Relaxed surfaces of NaCa3Pd8 (R3m)

Miller indices refer to the conventional cell with roughly a = 5.4 Å, c = 26.7 Å. A slab's termination, or an adsorbate's site, needn't be the most stable one. Unless it was free, the lattice is the bulk crystal's, which may come from another functional.

A (0001) slab (3 Ca, 1 Na and 8 Pd atoms), relaxed in RPBE with the first 3 atoms held:
12
Lattice="5.5128 0 0 -2.7564 4.7742 0 0 0 23.5159" pbc="T T F"
Ca 0 0 10.808
Pd 0 3.183 11.501
Ca 2.756 1.591 12.091
Na 0 0 7.61
Pd 2.756 0.014 9.276
Pd 1.391 2.38 9.276
Pd 4.122 2.38 9.276
Pd 0 1.587 13.734
Pd -1.382 3.981 13.734
Pd 1.382 3.981 13.734
Ca 2.756 1.591 15.474
Pd 0 0 15.98

A (0001) slab (3 Ca, 1 Na and 8 Pd atoms), relaxed in RPBE with the first 7 atoms held:
12
Lattice="5.5128 0 0 -2.7564 4.7742 0 0 0 23.5159" pbc="T T F"
Pd 0 0 6.285
Ca 2.756 1.591 6.792
Pd 0 1.587 8.531
Pd -1.382 3.981 8.531
Pd 1.382 3.981 8.531
Ca 2.756 1.591 10.175
Pd 0 3.183 10.765
Ca 0 0 11.377
Pd 2.756 0.016 12.973
Pd 1.392 2.379 12.973
Pd 4.121 2.379 12.973
Na 0 0 14.608

A (0001) slab with H added as an adsorbate (3 Ca, 1 H, 1 Na and 8 Pd atoms), relaxed in RPBE with the first 7 atoms held:
13
Lattice="5.5128 0 0 -2.7564 4.7742 0 0 0 23.5159" pbc="T T F"
Pd 0 0 6.285
Ca 2.756 1.591 6.792
Pd 0 1.587 8.531
Pd -1.382 3.981 8.531
Pd 1.382 3.981 8.531
Ca 2.756 1.591 10.175
Pd 0 3.183 10.765
Ca 0.001 0 11.379
Pd -1.371 2.389 13
Pd 1.371 2.39 13.002
Pd -0.001 4.763 13.004
H 2.754 1.585 13.89
Na 2.756 4.77 14.596

A (0001) slab with H added as an adsorbate (3 Ca, 1 H, 1 Na and 8 Pd atoms), relaxed in RPBE with the first 7 atoms held:
13
Lattice="5.5128 0 0 -2.7564 4.7742 0 0 0 23.5159" pbc="T T F"
Pd 0 0 6.285
Ca 2.756 1.591 6.792
Pd 0 1.587 8.531
Pd -1.382 3.981 8.531
Pd 1.382 3.981 8.531
Ca 2.756 1.591 10.175
Pd 0 3.183 10.765
Ca 0 0 11.383
Pd 2.756 0.04 13.002
Pd 1.413 2.367 13.002
Pd 4.1 2.367 13.002
H 0 3.183 13.781
Na 0 0 14.612

A (0001) slab with H added as an adsorbate (3 Ca, 1 H, 1 Na and 8 Pd atoms), relaxed in RPBE with the first 7 atoms held:
13
Lattice="5.5128 0 0 -2.7564 4.7742 0 0 0 23.5159" pbc="T T F"
Na 0 0 6.36
Pd 2.756 0.014 8.026
Pd 1.391 2.38 8.026
Pd 4.122 2.38 8.026
Ca 0 0 9.558
Pd 0 3.183 10.251
Ca 2.756 1.591 10.841
Pd 0.024 1.603 12.442
Pd -1.356 3.994 12.442
Pd 1.405 3.994 12.507
Ca 2.754 1.59 14.391
Pd 0.13 0.075 14.673
H 1.109 0.64 15.893

A (0001) slab with CO added as an adsorbate (1 C, 3 Ca, 1 Na, 1 O and 8 Pd atoms), relaxed in RPBE with the first 7 atoms held:
14
Lattice="5.5128 0 0 -2.7564 4.7742 0 0 0 23.5159" pbc="T T F"
Pd 0 0 6.285
Ca 2.756 1.591 6.792
Pd 0 1.587 8.531
Pd -1.382 3.981 8.531
Pd 1.382 3.981 8.531
Ca 2.756 1.591 10.175
Pd 0 3.183 10.765
Ca 0.006 0.004 11.388
Pd 2.772 0.004 13.019
Pd -1.356 2.4 13.02
Pd 1.389 2.4 13.019
C 2.774 1.603 14.323
Na 0.01 0.008 14.81
O 2.769 1.6 15.548

A (0001) slab with CO added as an adsorbate (1 C, 3 Ca, 1 Na, 1 O and 8 Pd atoms), relaxed in RPBE with the first 7 atoms held:
14
Lattice="5.5128 0 0 -2.7564 4.7742 0 0 0 23.5159" pbc="T T F"
Na 0 0 6.36
Pd 2.756 0.014 8.026
Pd 1.391 2.38 8.026
Pd 4.122 2.38 8.026
Ca 0 0 9.558
Pd 0 3.183 10.251
Ca 2.756 1.591 10.841
Pd -0.002 1.582 12.493
Pd -1.391 3.987 12.498
Pd 1.386 3.987 12.496
Ca 2.747 1.603 14.274
Pd 5.503 0.013 14.773
C 5.494 0.027 16.654
O 5.485 0.041 17.817
